Relaxed structures: Immm Li2PdO2(001) on Fd-3m Si(100)

4 cells of Li2PdO2(001) on 3 of Si(100), with [010] along [011]; the film is strained by +2.9% and −3.6% in the plane and +1.2% along its normal. The learned potential PET-MAD placed the film on the substrate, for up to three pairs of terminations. DFT then relaxed up to 6 Å on each side of the interface, with the rest of the substrate held and the rest of the film rigid, and the same atoms of each slab alone.

The interface (6 H, 40 Li, 40 O, 20 Pd and 51 Si atoms), relaxed in r2SCAN+rVV10:
157
Lattice="3.8403 0 0 0 11.5209 0 0 0 60.48" pbc="T T F"
H 1.923 1.66 7.136
H 1.923 5.5 7.136
H 1.923 9.34 7.136
H 1.915 3.691 8.286
H 1.915 7.531 8.286
H 1.915 11.371 8.286
Si 1.92 2.223 8.51
Si 1.92 6.063 8.51
Si 1.92 9.904 8.51
Si 3.839 1.896 9.801
Si 3.839 5.736 9.801
Si 3.839 9.576 9.801
Si 0 3.818 11.158
Si 0 7.658 11.158
Si 0 11.498 11.158
Si 1.92 0.002 12.514
Si 1.92 3.842 12.514
Si 1.92 7.683 12.514
Si 1.92 1.92 13.868
Si 1.92 5.76 13.868
Si 1.92 9.601 13.868
Si 0 1.92 15.226
Si 0 5.76 15.226
Si 0 9.601 15.226
Si 0 0 16.584
Si 0 3.84 16.584
Si 0 7.681 16.584
Si 1.92 0 17.941
Si 1.92 3.84 17.941
Si 1.92 7.681 17.941
Si 1.92 1.92 19.299
Si 1.92 5.76 19.299
Si 1.92 9.601 19.299
Si 0 1.92 20.657
Si 0 5.76 20.657
Si 0 9.601 20.657
Si 0 0 22.015
Si 0 3.84 22.015
Si 0 7.681 22.015
Si 1.92 0 23.372
Si 1.92 3.84 23.372
Si 1.92 7.681 23.372
Si 1.92 1.92 24.73
Si 1.92 5.76 24.73
Si 1.92 9.601 24.73
Si 3.84 1.919 26.099
Si 3.84 5.723 26.097
Si 3.84 9.641 26.096
Si 3.84 7.683 27.381
Si 3.839 0.03 27.512
Si 3.839 3.81 27.508
Si 1.919 7.684 28.735
Si 1.919 0.088 28.926
Si 1.918 3.75 28.922
Si 1.916 5.789 30.036
Si 1.917 9.573 30.046
Si 1.909 1.921 30.506
Li 3.827 0.327 31.586
Li 3.827 3.51 31.595
O 1.915 6.072 31.697
O 1.916 9.288 31.709
O 1.907 0.698 31.847
O 1.907 3.143 31.845
Li 3.833 6.278 32.06
Li 3.834 9.076 32.072
Pd 1.898 1.922 33.496
Pd 1.9 4.711 33.461
Pd 1.903 7.663 33.469
Pd 1.9 10.66 33.456
O 1.891 6.156 34.914
O 1.892 9.201 34.882
O 1.89 0.541 34.964
O 1.891 3.296 34.967
Li 3.812 9.144 35.349
Li 3.811 0.499 35.385
Li 3.811 3.339 35.385
Li 3.812 6.21 35.357
Li 1.891 4.786 36.308
Li 1.891 7.677 36.25
Li 1.891 10.567 36.302
Li 1.891 1.918 36.375
O 3.811 1.917 36.737
O 3.811 4.791 36.727
O 3.811 7.68 36.708
O 3.811 10.564 36.724
Pd 3.811 0.477 38.149
Pd 3.811 3.358 38.149
Pd 3.811 6.238 38.149
Pd 3.811 9.118 38.149
O 3.811 1.919 39.575
O 3.811 4.799 39.575
O 3.811 7.679 39.575
O 3.811 10.56 39.575
Li 1.889 1.918 39.999
Li 1.889 4.798 39.999
Li 1.889 7.678 39.999
Li 1.889 10.558 39.999
Li 3.81 0.478 40.935
Li 3.81 3.358 40.935
Li 3.81 6.239 40.935
Li 3.81 9.119 40.935
O 1.89 0.477 41.36
O 1.89 3.357 41.36
O 1.89 6.237 41.36
O 1.89 9.118 41.36
Pd 1.891 1.918 42.784
Pd 1.891 4.798 42.784
Pd 1.891 7.678 42.784
Pd 1.891 10.558 42.784
O 1.891 0.479 44.21
O 1.891 3.359 44.21
O 1.891 6.239 44.21
O 1.891 9.12 44.21
Li 3.81 0.477 44.633
Li 3.81 3.358 44.633
Li 3.81 6.238 44.633
Li 3.81 9.118 44.633
Li 1.889 1.918 45.57
Li 1.889 4.798 45.57
Li 1.889 7.679 45.57
Li 1.889 10.559 45.57
O 3.81 1.917 45.995
O 3.81 4.797 45.995
O 3.81 7.678 45.995
O 3.81 10.558 45.995
Pd 3.811 0.477 47.419
Pd 3.811 3.358 47.419
Pd 3.811 6.238 47.419
Pd 3.811 9.118 47.419
O 3.81 1.919 48.839
O 3.81 4.799 48.839
O 3.81 7.679 48.839
O 3.81 10.56 48.839
Li 1.889 1.919 49.269
Li 1.889 4.799 49.269
Li 1.889 7.679 49.269
Li 1.889 10.559 49.269
Li 3.809 0.477 50.177
Li 3.809 3.357 50.177
Li 3.809 6.237 50.177
Li 3.809 9.118 50.177
O 1.891 0.478 50.623
O 1.891 3.358 50.623
O 1.891 6.238 50.623
O 1.891 9.119 50.623
Pd 1.893 1.919 52.065
Pd 1.893 4.799 52.065
Pd 1.893 7.679 52.065
Pd 1.893 10.559 52.065
O 1.897 0.479 53.455
Li 3.817 0.471 53.542
O 1.897 3.359 53.455
Li 3.817 3.352 53.542
O 1.897 6.239 53.455
Li 3.817 6.232 53.542
O 1.897 9.12 53.455
Li 3.817 9.112 53.542

The strained slab of Immm Li2PdO2(001) alone (40 Li, 40 O and 20 Pd atoms), relaxed in r2SCAN+rVV10:
100
Lattice="3.8403 0 0 0 11.5209 0 0 0 34.56" pbc="T T F"
Li 3.793 0.478 6.481
Li 3.792 3.359 6.482
Li 3.798 6.239 6.481
Li 3.794 9.119 6.483
O 1.873 0.482 6.597
O 1.873 3.362 6.597
O 1.878 6.243 6.597
O 1.874 9.123 6.597
Pd 1.872 1.922 7.998
Pd 1.874 4.802 7.998
Pd 1.874 7.683 7.998
Pd 1.873 10.563 7.998
O 1.871 0.482 9.44
O 1.871 3.362 9.44
O 1.873 6.243 9.44
O 1.872 9.123 9.44
Li 3.792 0.482 9.88
Li 3.792 3.362 9.88
Li 3.793 6.242 9.881
Li 3.792 9.123 9.881
Li 1.871 1.923 10.794
Li 1.872 4.803 10.794
Li 1.872 7.683 10.794
Li 1.871 10.563 10.794
O 3.791 1.923 11.225
O 3.792 4.803 11.225
O 3.792 7.683 11.225
O 3.792 10.563 11.225
Pd 3.792 0.483 12.648
Pd 3.792 3.363 12.648
Pd 3.792 6.243 12.648
Pd 3.792 9.123 12.648
O 3.792 1.924 14.074
O 3.792 4.804 14.074
O 3.792 7.684 14.074
O 3.792 10.565 14.074
Li 1.871 1.923 14.497
Li 1.871 4.803 14.497
Li 1.871 7.683 14.497
Li 1.871 10.563 14.497
Li 3.791 0.483 15.433
Li 3.791 3.363 15.433
Li 3.791 6.244 15.433
Li 3.791 9.124 15.433
O 1.871 0.482 15.858
O 1.871 3.362 15.858
O 1.871 6.242 15.858
O 1.871 9.123 15.858
Pd 1.872 1.923 17.282
Pd 1.872 4.803 17.282
Pd 1.872 7.683 17.282
Pd 1.872 10.563 17.282
O 1.872 0.484 18.708
O 1.872 3.364 18.708
O 1.872 6.244 18.708
O 1.872 9.124 18.708
Li 3.791 0.482 19.132
Li 3.791 3.363 19.132
Li 3.791 6.243 19.132
Li 3.791 9.123 19.132
Li 1.871 1.923 20.068
Li 1.871 4.803 20.068
Li 1.871 7.684 20.068
Li 1.871 10.564 20.068
O 3.791 1.922 20.493
O 3.791 4.802 20.493
O 3.791 7.683 20.493
O 3.791 10.563 20.493
Pd 3.792 0.483 21.917
Pd 3.792 3.363 21.917
Pd 3.792 6.243 21.917
Pd 3.792 9.123 21.917
O 3.791 1.924 23.338
O 3.791 4.804 23.338
O 3.791 7.684 23.338
O 3.791 10.565 23.338
Li 1.87 1.924 23.768
Li 1.87 4.804 23.768
Li 1.87 7.684 23.768
Li 1.87 10.564 23.768
Li 3.791 0.482 24.676
Li 3.791 3.362 24.676
Li 3.791 6.242 24.676
Li 3.791 9.123 24.676
O 1.872 0.483 25.121
O 1.872 3.363 25.121
O 1.872 6.243 25.121
O 1.872 9.124 25.121
Pd 1.874 1.924 26.563
Pd 1.874 4.804 26.563
Pd 1.874 7.684 26.563
Pd 1.874 10.565 26.563
O 1.878 0.484 27.954
Li 3.798 0.476 28.04
O 1.878 3.364 27.954
Li 3.798 3.357 28.04
O 1.878 6.244 27.954
Li 3.798 6.237 28.04
O 1.878 9.124 27.954
Li 3.798 9.117 28.04
